Relaxed structures from a DFT study of interstitial C at the coincidence interface of NiAl(110) with O-terminated α-quartz SiO2(0001)

They can include metastable forms and reference structures, such as a clean host or a free molecule. Learned potentials proposed many of the starting structures, and made any amorphous part.

A periodic cell (Al92CNi92O96Si40), relaxed in r2SCAN with the first 54 atoms held:
321
Lattice="8.5906 0 0 0 20.2483 0 -0.2055 -1.1179 22.9978" pbc="T T T"
Al 0.323 1.729 0.011
Al 5.979 9.548 0.025
Al 0.394 13.598 -0.001
Ni 4.376 11.595 0.145
Ni 4.623 15.631 0.084
Ni 7.573 15.771 0.084
Al 6.074 5.73 0.183
Ni 1.766 19.882 0.2
Ni 4.412 19.917 0.238
Ni 7.407 20.069 0.189
Ni 7.306 3.6 0.286
Ni 2.131 4.267 0.263
Ni 1.568 7.398 0.301
Ni 7.726 11.599 0.334
Ni 4.506 3.777 0.377
Ni 7.671 7.635 0.387
Ni 3.167 9.546 0.438
Ni 1.755 11.624 0.533
O 2.204 10.683 20.132
Si 1.721 12.199 20.113
Si 6.151 -0.818 20.418
Si 1.805 7.101 20.401
Si 5.924 9.851 20.381
Si 6.051 14.707 20.443
Si 1.688 17.089 20.406
Si 5.831 4.633 20.533
Si 1.35 2.234 20.606
O 5.475 0.411 21.19
O 1.165 8.38 21.202
O 6.087 8.532 21.294
O 2.344 15.921 21.348
O 1.01 3.581 21.419
O 5.422 11.062 21.354
O 6.557 13.489 21.383
O 5.229 15.69 21.448
O 6.41 18.176 21.432
O 2.326 6.003 21.451
Al 2.36 9.73 21.535
O 0.728 17.831 21.503
O 6.87 3.853 21.569
O 1.46 12.817 21.64
O 1.416 0.973 21.668
O 4.889 5.296 21.715
Al -0.101 4.444 22.546
Al 3.287 5 22.596
Al 5.874 12.322 22.563
Al 5.809 16.915 22.613
Al 5.644 0.659 22.918
Al 0.334 8.46 22.94
Al 3.006 16.685 22.894
Al 0.069 16.781 22.876
Al 2.833 0.674 22.972
Al 2.891 12.56 22.989
Ni 1.487 14.754 22.977
Ni 4.7 13.74 1.827
Ni 4.662 17.795 1.836
Ni 7.375 17.816 1.77
Ni 7.429 13.742 1.928
Al 3.177 15.751 1.944
Ni 1.738 17.772 1.902
Ni 7.423 1.653 1.992
Al 0.367 3.66 2.018
Ni 7.572 5.661 2.049
Al 0.328 15.742 1.971
Al 6.059 15.766 1.98
Al 0.27 19.824 2.039
Ni 1.725 1.562 2.053
Ni 4.569 1.616 2.061
Ni 4.493 5.68 2.051
Al 3.2 7.745 2.054
Al 6.013 7.658 2.079
Ni 7.482 9.673 2.055
Al 6.048 11.719 2.07
Ni 1.759 13.714 2.1
Al 3.126 19.817 2.116
Al 6.004 19.867 2.054
Al 3.117 3.601 2.24
Al 6.008 3.67 2.188
Ni 1.765 5.711 2.171
Ni 4.723 9.716 2.192
Al 0.377 7.718 2.263
Ni 1.698 9.736 2.315
Al 0.286 11.729 2.32
Al 3.271 11.701 2.252
Al 0.274 17.779 3.918
Al 3.186 17.785 3.942
Ni 1.756 15.762 3.959
Ni 4.623 15.789 3.989
Ni 7.457 15.766 4.006
Al 6.042 17.802 3.963
Ni 4.602 19.818 4.05
Al 0.285 1.606 4.061
Al 3.146 1.596 4.114
Al 6.039 1.607 4.082
Ni 4.605 3.628 4.138
Ni 7.504 3.633 4.089
Al 0.317 5.667 4.13
Al 3.167 5.665 4.136
Al 6.06 5.656 4.07
Ni 4.621 7.669 4.072
Ni 7.454 7.672 4.106
Al 0.301 13.769 4.117
Al 3.224 13.763 4.088
Al 6.033 13.766 4.056
Ni 1.69 19.824 4.062
Ni 7.463 19.825 4.053
Ni 1.681 3.632 4.152
Ni 1.799 7.702 4.165
Al 0.294 9.721 4.219
Al 3.218 9.716 4.203
Al 6.076 9.71 4.16
Ni 1.778 11.738 4.24
Ni 4.669 11.729 4.218
Ni 7.428 11.768 4.223
Ni 1.723 17.82 5.891
Al 3.143 15.785 6.047
Ni 4.573 17.823 5.999
Ni 7.499 17.775 5.984
Ni 1.678 1.608 6.133
Ni 4.617 1.628 6.105
Ni 7.488 1.599 6.122
Al 3.141 3.633 6.115
Al 6.077 3.626 6.136
Ni 4.657 5.64 6.063
Ni 1.725 5.698 6.135
Ni 7.493 5.678 6.141
Al 3.209 7.705 6.136
Al 6.049 7.694 6.121
Al 0.363 15.773 6.052
Al 6.032 15.786 6.059
Al 0.292 19.828 6.084
Al 3.138 19.85 6.058
Al 6.046 19.829 6.053
Al 0.308 3.656 6.178
Al 0.322 7.713 6.173
Ni 1.746 9.747 6.224
Ni 4.65 9.729 6.221
Ni 7.474 9.741 6.179
Al 3.213 11.748 6.223
Al 0.302 11.757 6.249
Ni 1.774 13.742 6.159
Ni 4.617 13.777 6.173
Ni 7.469 13.783 6.185
Al 6.058 11.778 6.251
Al 3.249 5.672 7.996
Ni 7.593 15.803 8.035
Al 0.36 17.811 7.974
Al 6.034 17.804 7.956
Al 3.083 17.852 7.957
Ni 4.577 19.843 8.007
Al 3.139 1.617 8.066
Al 6.069 1.565 8.114
Ni 4.563 3.613 8.088
Al 6.061 5.663 8.072
Ni 1.849 7.707 8.148
Ni 4.627 7.716 8.126
Ni 7.416 7.708 8.126
Ni 4.48 15.837 8.056
Ni 7.488 19.841 8.112
Ni 1.684 -0.359 8.175
Al 0.289 1.658 8.18
Ni 1.765 3.68 8.194
Ni 7.516 3.67 8.192
Al 0.315 5.713 8.179
Al 0.299 9.702 8.209
Al 3.193 9.726 8.192
Al 6.09 9.749 8.183
Al 0.372 13.778 8.173
Al 3.22 13.762 8.216
Ni 4.638 11.739 8.277
Ni 1.789 11.766 8.266
Al 5.972 13.872 8.263
Ni 1.799 15.754 8.314
Ni 7.418 11.818 8.361
Ni 4.561 17.827 9.759
Ni 7.446 17.885 9.796
Ni 4.576 1.626 9.932
Ni 4.637 5.713 9.943
Ni 6.068 15.892 9.85
Ni 1.777 1.69 10.023
Al 5.961 3.591 10.039
Ni 2.093 5.654 9.966
Ni 4.673 9.698 10.023
Ni 7.506 13.854 9.977
Ni 1.705 17.88 9.98
Ni 5.939 -0.456 10.139
Ni 7.466 1.728 10.097
Ni 0.326 7.569 10.106
Ni 7.486 9.618 10.116
Ni 1.713 9.73 10.06
Ni 1.804 13.69 10.131
Al 3.256 -0.396 10.172
Ni 7.166 5.606 10.212
Al 6.033 7.722 10.219
C 0.366 5.786 10.341
Al 0.31 11.778 10.339
Al 0.246 15.951 10.287
Al 0.127 -0.348 10.355
Al 3.247 11.65 10.353
Al 3.298 15.894 10.415
Al 3.294 3.644 10.522
Al 3.192 7.753 10.45
Al 6.038 11.776 10.566
Al 0.45 3.712 10.788
O 4.552 12.379 11.627
O 7.61 11.304 11.699
O 3.124 14.566 11.661
Al 5.985 17.625 11.688
O 0.087 15.321 11.944
Al 5.561 1.005 11.99
Al 1.352 18.386 12.232
O 0.239 -0.443 12.289
O 3.715 4.097 12.294
Al 5.232 5.357 12.319
Al 0.893 8.041 12.268
O 2.707 7.973 12.314
O 0.596 4.098 12.543
O 7.004 5.535 12.471
O 4.49 17.203 12.531
O 7.111 1.476 12.653
Si 3.912 13.529 12.657
O 7.138 17.314 12.949
O 2.723 19.155 12.966
O 4.907 6.83 13.135
O 0.41 9.433 13.136
O 4.476 1.669 13.171
Si 8.105 10.744 13.193
Si 8.156 16.129 13.217
Si 8.297 5.154 13.328
Si 8.238 0.628 13.395
O 5.083 14.293 13.49
Si 3.943 18.305 13.547
Si 4.039 3.123 13.569
Si 3.779 7.833 13.555
O 0.589 6.61 13.742
O 2.92 12.722 13.693
O 0.941 17.129 13.663
O 0.371 11.969 13.83
O 5.177 19.335 13.851
O 0.784 1.608 13.975
O 5.282 4.134 14.048
O 4.398 9.262 13.996
O 6.76 10.422 14.002
O 7.554 15.084 14.307
O 7.597 -0.21 14.64
O 2.912 3.05 14.709
Si 1.739 12.165 14.685
O 7.769 4.632 14.781
O 2.957 7.203 14.794
Si 6.073 14.558 14.765
Si 5.689 9.636 14.899
O 3.35 17.538 14.868
Si 6.123 -0.638 15.143
Si 1.779 17.282 15.121
Si 1.719 2.065 15.198
Si 1.434 6.936 15.2
Si 6.274 4.392 15.335
O 2.022 10.742 15.432
O 6.197 13.143 15.529
O 6.284 8.281 15.571
O 5.485 15.67 15.786
O 1.494 15.873 15.778
O 2.257 0.711 15.881
O 0.917 8.304 15.884
O 1.502 13.25 15.855
O 5.447 0.559 15.981
O 6.161 18.264 16.001
O 1.182 18.506 15.966
O 1.417 5.645 16.147
O 5.746 5.699 16.101
O 5.278 10.671 16.059
O 6.206 3.088 16.244
O 0.96 2.963 16.315
Si 1.531 9.67 16.56
Si 6.039 7.167 16.719
Si 5.71 12.101 16.666
Si 1.537 14.588 16.738
Si 1.74 -0.481 16.831
Si 5.791 16.908 16.788
Si 5.673 1.771 17.006
Si 1.235 4.343 17.106
O 4.382 12.619 17.409
O 2.815 9.285 17.454
O 0.352 10.284 17.479
O 7.387 7.049 17.616
O 4.763 7.545 17.614
O 2.9 14.723 17.592
O 0.506 0.027 17.723
O 4.258 2.129 17.701
O 6.917 11.946 17.706
O 0.221 14.637 17.673
O 7.119 16.637 17.665
O 4.47 17.112 17.707
O 3.02 19.321 17.687
O 2.582 4.18 18.024
O -0.109 4.623 17.973
O 6.785 1.349 18.072
Si 3.846 13.729 18.439
Si 3.851 8.575 18.458
Si 8.043 11.141 18.519
Si 8.176 15.832 18.562
Si 3.898 18.338 18.608
Si 7.954 5.982 18.688
Si 8.079 0.706 18.765
Si 3.61 3.149 18.765
O 0.834 16.72 19.082
O 4.8 9.632 19.216
O 5.122 14.403 19.153
O 5.213 19.071 19.154
O 0.358 12.269 19.259
O 0.652 6.573 19.427
O 0.215 1.933 19.517
O 4.857 3.886 19.501
O 3.048 7.701 19.564
O 7.328 10.197 19.62
O 2.911 13.118 19.579
O 6.745 5.656 19.706
O 7.611 -0.417 19.817
O 2.787 2.328 19.879
O 7.426 15.336 19.889
O 2.964 17.918 19.853

A periodic cell (Al92CNi92O96Si40), relaxed in r2SCAN with the first 54 atoms held:
321
Lattice="8.5906 0 0 0 20.2483 0 -0.2055 -1.1179 22.9978" pbc="T T T"
Al 0.323 1.729 0.011
Al 5.979 9.548 0.025
Al 0.394 13.598 -0.001
Ni 4.376 11.595 0.145
Ni 4.623 15.631 0.084
Ni 7.573 15.771 0.084
Al 6.074 5.73 0.183
Ni 1.766 19.882 0.2
Ni 4.412 19.917 0.238
Ni 7.407 20.069 0.189
Ni 7.306 3.6 0.286
Ni 2.131 4.267 0.263
Ni 1.568 7.398 0.301
Ni 7.726 11.599 0.334
Ni 4.506 3.777 0.377
Ni 7.671 7.635 0.387
Ni 3.167 9.546 0.438
Ni 1.755 11.624 0.533
O 2.204 10.683 20.132
Si 1.721 12.199 20.113
Si 6.151 -0.818 20.418
Si 1.805 7.101 20.401
Si 5.924 9.851 20.381
Si 6.051 14.707 20.443
Si 1.688 17.089 20.406
Si 5.831 4.633 20.533
Si 1.35 2.234 20.606
O 5.475 0.411 21.19
O 1.165 8.38 21.202
O 6.087 8.532 21.294
O 2.344 15.921 21.348
O 1.01 3.581 21.419
O 5.422 11.062 21.354
O 6.557 13.489 21.383
O 5.229 15.69 21.448
O 6.41 18.176 21.432
O 2.326 6.003 21.451
Al 2.36 9.73 21.535
O 0.728 17.831 21.503
O 6.87 3.853 21.569
O 1.46 12.817 21.64
O 1.416 0.973 21.668
O 4.889 5.296 21.715
Al -0.101 4.444 22.546
Al 3.287 5 22.596
Al 5.874 12.322 22.563
Al 5.809 16.915 22.613
Al 5.644 0.659 22.918
Al 0.334 8.46 22.94
Al 3.006 16.685 22.894
Al 0.069 16.781 22.876
Al 2.833 0.674 22.972
Al 2.891 12.56 22.989
Ni 1.487 14.754 22.977
Ni 4.696 13.727 1.829
Ni 4.66 17.788 1.835
Ni 7.373 17.809 1.773
Ni 7.423 13.736 1.911
Al 3.174 15.742 1.942
Ni 1.737 17.765 1.903
Ni 7.423 1.645 2.011
Al 0.361 3.648 2.034
Al 3.197 7.729 2.05
Ni 7.483 9.658 2.048
Al 0.327 15.732 1.969
Al 6.056 15.756 1.978
Al 0.268 19.815 2.048
Ni 1.718 1.554 2.071
Ni 4.568 1.602 2.082
Ni 7.553 5.645 2.066
Ni 4.497 5.67 2.068
Al 6.011 7.643 2.083
Al 6.049 11.707 2.061
Ni 1.758 13.702 2.096
Al 3.124 19.809 2.125
Al 6.002 19.858 2.063
Al 6 3.652 2.203
Ni 1.766 5.695 2.183
Ni 4.727 9.703 2.179
Al 3.266 11.68 2.244
Al 3.116 3.586 2.251
Al 0.369 7.686 2.262
Ni 1.678 9.712 2.295
Al 0.281 11.715 2.313
Al 0.269 17.76 3.92
Al 3.186 17.761 3.942
Al 6.031 13.738 4.04
Ni 1.753 15.737 3.958
Ni 7.453 15.743 4.003
Ni 4.619 15.758 3.986
Al 6.035 17.777 3.965
Al 0.276 1.575 4.099
Al 3.141 1.568 4.144
Al 6.033 1.581 4.117
Ni 7.492 3.603 4.116
Al 0.314 5.626 4.143
Al 6.035 5.622 4.105
Ni 4.605 7.644 4.07
Ni 7.45 7.628 4.105
Al 6.085 9.674 4.137
Al 0.295 13.745 4.101
Al 3.219 13.734 4.077
Ni 1.686 19.799 4.078
Ni 4.599 19.792 4.067
Ni 7.454 19.797 4.068
Ni 1.677 3.588 4.175
Ni 4.591 3.601 4.172
Al 3.157 5.627 4.164
Ni 1.787 7.663 4.163
Al 0.285 9.683 4.203
Al 3.196 9.682 4.169
Ni 1.764 11.707 4.231
Ni 4.669 11.698 4.196
Ni 7.43 11.733 4.218
Ni 1.721 17.781 5.885
Al 0.356 15.737 6.041
Al 3.138 15.742 6.04
Ni 7.487 17.743 5.985
Ni 4.569 17.785 6.004
Ni 4.608 5.579 6.136
Ni 7.497 5.62 6.149
Al 3.182 7.637 6.135
Al 6.035 7.62 6.106
Ni 4.639 9.661 6.119
Ni 1.758 13.704 6.137
Ni 7.464 13.746 6.146
Al 6.028 15.747 6.05
Al 0.291 19.791 6.116
Al 3.134 19.808 6.086
Al 6.03 19.793 6.088
Ni 1.676 1.566 6.19
Ni 4.606 1.593 6.155
Ni 7.475 1.559 6.188
Al 0.296 3.602 6.22
Al 3.118 3.59 6.169
Al 6.067 3.581 6.184
Ni 1.697 5.633 6.178
Al 0.314 7.656 6.182
Ni 1.728 9.697 6.193
Ni 7.481 9.673 6.172
Al 0.293 11.704 6.247
Al 3.205 11.709 6.195
Al 6.06 11.731 6.228
Ni 4.616 13.732 6.154
Ni 7.587 15.741 8.025
Ni 4.489 15.776 8.038
Al 6.029 17.744 7.972
Al 0.356 17.755 7.957
Al 3.077 17.773 7.962
Al 3.143 1.564 8.117
Al 3.15 5.611 8.123
Al 6.07 5.591 8.103
Ni 4.599 7.611 8.099
Ni 7.387 7.651 8.117
Al 3.243 9.674 8.071
Al 6.013 9.672 8.067
Al 0.344 13.69 8.13
Ni 4.543 19.767 8.065
Ni 7.467 19.772 8.137
Al 6.043 1.509 8.175
Al 0.277 1.561 8.25
Ni 4.535 3.579 8.151
Ni 1.836 7.679 8.166
Al 0.305 9.668 8.218
Ni 4.641 11.72 8.224
Al 3.21 13.718 8.191
Al 5.971 13.813 8.242
Ni 1.72 19.82 8.231
Ni 1.712 3.613 8.305
Ni 7.551 3.598 8.287
Al 0.279 5.691 8.255
Ni 1.794 11.707 8.254
Ni 1.767 15.676 8.304
Ni 7.385 11.723 8.386
Ni 4.544 17.724 9.773
Ni 7.476 17.811 9.797
Ni 7.519 13.779 9.941
Ni 6.084 15.816 9.853
Ni 4.553 1.559 10.009
Ni 1.805 5.658 10.03
Ni 4.632 5.654 9.959
Ni 4.652 9.678 9.981
Ni 1.679 17.79 9.959
Ni 1.823 1.573 10.067
Al 5.963 3.584 10.082
Ni 0.299 7.66 10.096
Ni 7.17 9.59 10.06
Ni 2.085 9.771 10.06
Ni 1.731 13.601 10.069
Ni 7.384 1.638 10.175
Ni 7.355 5.612 10.151
Al 5.963 7.619 10.188
Ni 5.919 19.705 10.174
Al 0.131 -0.409 10.339
Al 3.353 11.741 10.324
Al 0.235 15.845 10.325
C 0.355 9.448 10.393
Al 0.284 11.617 10.386
Al 3.274 15.776 10.36
Al 3.297 19.725 10.442
Al 3.236 3.637 10.501
Al 3.199 7.643 10.452
Al 0.385 3.603 10.595
Al 6.094 11.719 10.674
O 4.6 12.385 11.648
O 3.167 14.555 11.699
Al 6.019 17.494 11.665
O 7.636 11.545 11.854
O 0.198 15.323 12.032
Al 5.529 0.869 12.1
Al 1.371 18.35 12.178
O 0.329 -0.438 12.315
O 3.616 4.129 12.27
O 0.63 4.232 12.291
Al 5.235 5.4 12.284
O 7.043 5.629 12.305
O 2.711 7.997 12.32
Al 0.9 8.114 12.286
O 2.923 19.201 12.527
O 7.124 1.431 12.599
Si 3.961 13.533 12.688
O 4.627 17.171 12.699
O 7.244 17.366 12.901
O 4.936 6.865 13.137
O 4.479 1.729 13.184
Si 8.331 5.22 13.17
O 0.395 9.492 13.186
Si 8.222 16.17 13.248
Si 8.119 10.831 13.273
Si 8.288 0.656 13.366
Si 4.035 18.435 13.433
Si 4.009 3.181 13.53
O 5.154 14.291 13.502
Si 3.792 7.855 13.555
O 0.598 6.648 13.704
O 2.984 12.722 13.738
O 1.006 17.228 13.682
O 5.247 19.529 13.72
O 0.795 1.702 13.918
O 5.282 4.207 13.949
O 4.398 9.284 14.015
O 6.757 10.481 14.046
O 0.412 12.008 13.96
O 7.586 15.184 14.374
O 7.654 -0.147 14.645
O 7.79 4.603 14.587
O 2.923 3.093 14.717
O 2.967 7.195 14.782
Si 1.807 12.196 14.754
Si 6.11 14.596 14.789
O 3.304 17.954 14.802
Si 5.68 9.684 14.922
Si 6.163 -0.574 15.091
Si 1.833 17.391 15.135
Si 1.72 2.103 15.177
Si 6.317 4.417 15.222
Si 1.437 6.954 15.177
O 2.084 10.772 15.498
O 6.287 8.337 15.6
O 6.258 13.19 15.564
O 1.758 15.916 15.697
O 2.208 0.7 15.813
O 5.461 15.695 15.795
O 6.138 18.267 15.841
O 0.931 8.325 15.864
O 1.597 13.307 15.907
O 5.47 0.569 15.983
O 5.848 5.725 16.024
O 6.221 3.099 16.119
O 1.382 5.657 16.114
O 5.249 10.726 16.068
O 1.152 18.483 16.091
O 0.961 2.98 16.308
Si 1.542 9.678 16.576
Si 6.058 7.183 16.706
Si 5.709 12.148 16.675
Si 1.59 14.682 16.725
Si 5.757 16.977 16.742
Si 1.7 -0.427 16.853
Si 5.674 1.831 16.96
Si 1.226 4.368 17.094
O 4.37 12.707 17.371
O 2.808 9.253 17.474
O 0.345 10.289 17.479
O 0.19 14.81 17.524
O 4.251 2.212 17.626
O 7.387 7.076 17.629
O 4.757 7.502 17.596
O 4.399 17.24 17.59
O 0.447 0.128 17.679
O 6.894 11.954 17.737
O 2.864 14.8 17.705
O 7.047 16.759 17.692
O 2.971 -0.793 17.763
O 2.569 4.223 18.019
O -0.126 4.64 17.951
O 6.752 1.449 18.076
Si 3.863 8.543 18.456
Si 8.042 11.151 18.523
Si 3.834 13.76 18.459
Si 8.136 15.911 18.527
Si 3.866 18.402 18.596
Si 3.598 3.178 18.743
Si 7.95 5.993 18.688
Si 8.035 0.766 18.759
O 0.801 16.761 19.089
O 4.82 9.605 19.2
O 0.371 12.291 19.236
O 5.113 14.425 19.16
O 5.206 19.073 19.156
O 0.655 6.57 19.424
O 0.186 1.96 19.541
O 4.845 3.891 19.502
O 3.063 7.682 19.573
O 7.336 10.211 19.635
O 2.937 13.092 19.594
O 6.742 5.655 19.701
O 7.589 -0.396 19.779
O 2.768 2.326 19.832
O 7.418 15.316 19.833
O 2.962 17.906 19.832

A periodic cell (Al92CNi92O96Si40), relaxed in r2SCAN with the first 54 atoms held:
321
Lattice="8.5906 0 0 0 20.2483 0 -0.2055 -1.1179 22.9978" pbc="T T T"
Al 0.323 1.729 0.011
Al 5.979 9.548 0.025
Al 0.394 13.598 -0.001
Ni 4.376 11.595 0.145
Ni 4.623 15.631 0.084
Ni 7.573 15.771 0.084
Al 6.074 5.73 0.183
Ni 1.766 19.882 0.2
Ni 4.412 19.917 0.238
Ni 7.407 20.069 0.189
Ni 7.306 3.6 0.286
Ni 2.131 4.267 0.263
Ni 1.568 7.398 0.301
Ni 7.726 11.599 0.334
Ni 4.506 3.777 0.377
Ni 7.671 7.635 0.387
Ni 3.167 9.546 0.438
Ni 1.755 11.624 0.533
O 2.204 10.683 20.132
Si 1.721 12.199 20.113
Si 6.151 -0.818 20.418
Si 1.805 7.101 20.401
Si 5.924 9.851 20.381
Si 6.051 14.707 20.443
Si 1.688 17.089 20.406
Si 5.831 4.633 20.533
Si 1.35 2.234 20.606
O 5.475 0.411 21.19
O 1.165 8.38 21.202
O 6.087 8.532 21.294
O 2.344 15.921 21.348
O 1.01 3.581 21.419
O 5.422 11.062 21.354
O 6.557 13.489 21.383
O 5.229 15.69 21.448
O 6.41 18.176 21.432
O 2.326 6.003 21.451
Al 2.36 9.73 21.535
O 0.728 17.831 21.503
O 6.87 3.853 21.569
O 1.46 12.817 21.64
O 1.416 0.973 21.668
O 4.889 5.296 21.715
Al -0.101 4.444 22.546
Al 3.287 5 22.596
Al 5.874 12.322 22.563
Al 5.809 16.915 22.613
Al 5.644 0.659 22.918
Al 0.334 8.46 22.94
Al 3.006 16.685 22.894
Al 0.069 16.781 22.876
Al 2.833 0.674 22.972
Al 2.891 12.56 22.989
Ni 1.487 14.754 22.977
Ni 4.695 13.737 1.83
Ni 4.658 17.791 1.837
Ni 7.373 17.813 1.769
Ni 7.426 13.74 1.924
Al 3.171 15.747 1.945
Ni 1.734 17.771 1.903
Ni 7.416 1.654 1.996
Al 0.362 3.659 2.024
Al 0.327 15.737 1.972
Al 6.056 15.76 1.98
Al 0.265 19.823 2.037
Al 6 19.863 2.048
Ni 1.722 1.562 2.051
Ni 4.566 1.611 2.056
Ni 4.495 5.677 2.063
Ni 7.557 5.658 2.06
Al 3.196 7.739 2.056
Al 6.007 7.654 2.083
Ni 7.48 9.665 2.058
Al 6.045 11.713 2.07
Ni 1.755 13.706 2.099
Al 3.123 19.812 2.115
Al 3.118 3.598 2.243
Al 5.999 3.667 2.194
Ni 1.765 5.704 2.179
Ni 4.719 9.709 2.194
Al 0.373 7.705 2.267
Ni 1.692 9.727 2.316
Al 0.282 11.721 2.32
Al 3.269 11.693 2.252
Al 0.271 17.773 3.919
Al 3.173 17.774 3.942
Ni 1.747 15.755 3.969
Ni 4.613 15.775 3.991
Ni 7.456 15.755 4.011
Al 6.035 17.784 3.955
Ni 4.605 19.794 4.044
Ni 7.441 19.811 4.045
Al 0.262 1.599 4.056
Al 3.16 1.584 4.105
Al 6.023 1.6 4.088
Ni 7.483 3.627 4.095
Al 0.318 5.649 4.136
Al 6.031 5.646 4.096
Ni 4.605 7.66 4.082
Ni 7.442 7.652 4.109
Al 0.294 13.755 4.117
Al 3.215 13.751 4.087
Al 6.029 13.752 4.053
Ni 1.682 19.819 4.053
Ni 1.684 3.611 4.153
Ni 4.593 3.623 4.16
Al 3.16 5.652 4.157
Ni 1.798 7.684 4.174
Al 0.286 9.707 4.22
Al 3.211 9.703 4.206
Al 6.066 9.696 4.163
Ni 1.772 11.718 4.242
Ni 4.662 11.72 4.219
Ni 7.42 11.75 4.222
Ni 1.714 17.813 5.91
Ni 7.481 17.748 5.969
Ni 4.569 17.78 5.98
Al 3.147 19.823 6.043
Ni 1.689 1.586 6.064
Ni 4.616 1.623 6.135
Ni 7.439 1.595 6.139
Al 3.128 3.634 6.15
Ni 4.606 5.645 6.134
Ni 7.478 5.666 6.12
Al 6.029 7.672 6.127
Al 0.355 15.757 6.059
Al 3.128 15.767 6.053
Al 6.026 15.761 6.052
Al 0.265 19.811 6.059
Al 6.029 19.813 6.067
Al 0.299 3.645 6.161
Al 6.05 3.627 6.17
Ni 1.722 5.684 6.177
Al 0.31 7.698 6.158
Al 3.196 7.688 6.163
Ni 1.742 9.731 6.229
Ni 4.635 9.704 6.228
Ni 7.461 9.709 6.184
Al 0.294 11.739 6.25
Al 3.204 11.732 6.225
Al 6.049 11.757 6.249
Ni 1.763 13.726 6.151
Ni 4.606 13.76 6.166
Ni 7.462 13.762 6.185
Al 6.028 17.791 7.945
Al 3.1 1.597 8.021
Ni 4.488 15.822 8.043
Ni 7.57 15.784 8.034
Al 0.332 17.792 7.98
Al 3.083 17.817 7.975
Ni 4.555 19.813 8.02
Al 0.325 1.604 8.057
Al 6.089 5.638 8.092
Al 3.166 5.675 8.15
Ni 1.784 7.713 8.142
Ni 7.433 7.705 8.119
Ni 1.686 19.831 8.083
Ni 7.478 19.832 8.103
Al 6.011 1.564 8.181
Ni 4.524 3.63 8.156
Ni 7.539 3.637 8.187
Ni 1.715 3.687 8.232
Al 0.269 5.717 8.194
Ni 4.62 7.672 8.163
Al 0.284 9.719 8.211
Al 3.193 9.701 8.204
Al 6.069 9.729 8.179
Al 0.367 13.761 8.171
Al 3.207 13.757 8.21
Ni 4.625 11.731 8.273
Ni 1.795 11.75 8.275
Al 5.956 13.854 8.259
Ni 1.774 15.747 8.349
Ni 7.398 11.807 8.357
Ni 4.596 17.844 9.775
Ni 7.408 17.931 9.813
Ni 6.068 15.883 9.859
Ni 1.724 1.687 9.982
Ni 4.226 1.694 10.039
Ni 1.723 5.72 10.01
Ni 4.711 5.71 9.96
Ni 4.681 9.668 10.035
Ni 7.495 13.844 9.964
Ni 1.663 17.875 9.993
Al 3.15 -0.445 10.143
Ni 7.753 1.787 10.055
Al 6.008 3.597 10.067
Ni 7.425 5.585 10.139
Ni 0.292 7.661 10.065
Ni 7.439 9.646 10.105
Ni 1.718 9.722 10.062
Ni 1.797 13.682 10.132
Ni 5.89 -0.322 10.235
Al 6.109 7.682 10.232
Al 0.304 11.78 10.334
Al 0.193 15.947 10.316
Al 0.197 -0.337 10.368
C 5.992 1.545 10.389
Al 3.163 7.69 10.416
Al 3.25 11.638 10.356
Al 3.31 15.874 10.371
Al 3.191 3.821 10.497
Al 6.036 11.771 10.569
Al 0.46 3.701 10.729
O 4.559 12.373 11.629
O 7.633 11.302 11.7
O 3.152 14.575 11.653
Al 5.994 17.51 11.691
O 0.155 15.365 12
Al 0.943 8.011 12.216
O 0.229 -0.419 12.343
O 3.65 4.196 12.274
Al 5.283 5.386 12.291
O 7.084 5.575 12.337
O 2.773 7.932 12.291
Al 1.365 18.425 12.253
Al 5.501 0.73 12.361
O 0.67 4.18 12.456
O 4.552 17.213 12.648
Si 3.935 13.538 12.652
O 2.78 19.206 12.916
O 6.958 1.372 13.049
O 4.263 1.706 13.05
O 7.184 17.354 12.952
O 0.489 9.43 13.082
O 4.978 6.812 13.197
Si 8.159 10.722 13.176
Si 8.342 5.199 13.259
Si 8.199 16.174 13.257
Si 8.252 0.589 13.517
Si 3.974 3.179 13.505
Si 3.827 7.819 13.549
O 5.122 14.296 13.476
Si 3.981 18.376 13.554
O 0.618 6.629 13.73
O 2.948 12.743 13.704
O 0.978 17.2 13.706
O 0.407 11.959 13.819
O 5.233 19.492 13.78
O 0.79 1.628 14.005
O 5.309 4.105 13.952
O 4.435 9.262 13.968
O 6.829 10.378 14.005
O 7.566 15.143 14.347
O 2.913 3.109 14.716
O 7.772 4.637 14.681
Si 1.761 12.177 14.685
O 7.726 -0.345 14.768
O 2.978 7.217 14.787
Si 6.091 14.562 14.766
Si 5.719 9.632 14.885
O 3.379 17.699 14.911
Si 6.189 -0.636 15.156
Si 1.742 2.094 15.212
Si 1.454 6.955 15.19
Si 1.825 17.335 15.159
Si 6.287 4.385 15.256
O 2.047 10.763 15.449
O 6.236 13.141 15.514
O 6.285 8.277 15.578
O 1.498 13.271 15.844
O 5.456 15.632 15.809
O 1.604 15.887 15.751
O 2.279 0.727 15.882
O 0.931 8.322 15.871
O 6.05 18.22 15.907
O 5.499 0.563 15.972
O 5.759 5.685 16.04
O 5.295 10.683 16.026
O 1.413 5.664 16.14
O 1.205 18.502 16.061
O 6.229 3.09 16.182
O 0.976 2.98 16.331
Si 1.549 9.68 16.562
Si 5.727 12.104 16.648
Si 6.034 7.143 16.699
Si 1.549 14.609 16.724
Si 5.747 16.896 16.779
Si 1.759 -0.443 16.864
Si 5.693 1.799 16.984
Si 1.249 4.367 17.109
O 2.833 9.275 17.447
O 4.398 12.633 17.386
O 0.37 10.283 17.489
O 7.379 7.026 17.6
O 4.759 7.505 17.606
O 0.202 14.701 17.613
O 2.885 14.713 17.619
O 3.041 -0.861 17.729
O 0.521 0.084 17.735
O 4.272 2.163 17.663
O 6.926 11.94 17.698
O 7.091 16.691 17.657
O 4.43 17.122 17.697
O 2.6 4.21 18.022
O -0.096 4.626 17.978
O 6.787 1.384 18.068
Si 3.852 13.718 18.439
Si 3.862 8.553 18.45
Si 8.051 11.142 18.519
Si 8.158 15.868 18.542
Si 3.894 18.352 18.616
Si 7.953 5.981 18.687
Si 8.071 0.733 18.773
Si 3.614 3.157 18.752
O 0.823 16.737 19.082
O 4.815 9.611 19.204
O 0.364 12.283 19.248
O 5.121 14.401 19.153
O 5.227 19.054 19.152
O 0.646 6.583 19.426
O 0.188 1.955 19.543
O 4.858 3.876 19.507
O 3.05 7.693 19.561
O 7.331 10.208 19.626
O 2.931 13.095 19.584
O 6.743 5.654 19.703
O 7.604 -0.409 19.804
O 2.773 2.32 19.844
O 7.416 15.339 19.861
O 2.96 17.924 19.856
